Relaxed crystal structures

Pr3GaGe3 (Imm2), relaxed in r2SCAN:
{"group": "Imm2", "cell": {"a": 4.093, "b": 4.498, "c": 18.656}, "sites": [["Pr", "2a", 0, 0, 0], ["Pr", "2a", 0, 0, 0.3657], ["Pr", "2b", 0, 0.5, 0.6811], ["Ga", "2b", 0, 0.5, 0.2496], ["Ge", "2a", 0, 0, 0.5317], ["Ge", "2a", 0, 0, 0.8292], ["Ge", "2b", 0, 0.5, 0.1176]]}

La3ZnGe3 (Imm2), relaxed in r2SCAN:
{"group": "Imm2", "cell": {"a": 4.175, "b": 4.51, "c": 18.992}, "sites": [["La", "2a", 0, 0, 0], ["La", "2a", 0, 0, 0.3694], ["La", "2b", 0, 0.5, 0.6814], ["Zn", "2b", 0, 0.5, 0.2517], ["Ge", "2a", 0, 0, 0.5413], ["Ge", "2a", 0, 0, 0.8225], ["Ge", "2b", 0, 0.5, 0.123]]}

Pr3GaSi3 (Imm2), relaxed in r2SCAN:
{"group": "Imm2", "cell": {"a": 4.013, "b": 4.453, "c": 18.401}, "sites": [["Pr", "2a", 0, 0, 0], ["Pr", "2a", 0, 0, 0.3697], ["Pr", "2b", 0, 0.5, 0.6819], ["Ga", "2b", 0, 0.5, 0.2495], ["Si", "2a", 0, 0, 0.5436], ["Si", "2a", 0, 0, 0.8256], ["Si", "2b", 0, 0.5, 0.1183]]}

La3AlGe3 (Imm2), relaxed in r2SCAN:
{"group": "Imm2", "cell": {"a": 4.16, "b": 4.545, "c": 19.051}, "sites": [["La", "2a", 0, 0, 0], ["La", "2a", 0, 0, 0.3698], ["La", "2b", 0, 0.5, 0.681], ["Al", "2b", 0, 0.5, 0.2506], ["Ge", "2a", 0, 0, 0.5389], ["Ge", "2a", 0, 0, 0.8256], ["Ge", "2b", 0, 0.5, 0.1201]]}

La3GaGe3 (Imm2), relaxed in r2SCAN:
{"group": "Imm2", "cell": {"a": 4.155, "b": 4.55, "c": 18.92}, "sites": [["La", "2a", 0, 0, 0], ["La", "2a", 0, 0, 0.3682], ["La", "2b", 0, 0.5, 0.6822], ["Ga", "2b", 0, 0.5, 0.2503], ["Ge", "2a", 0, 0, 0.5384], ["Ge", "2a", 0, 0, 0.8263], ["Ge", "2b", 0, 0.5, 0.1196]]}
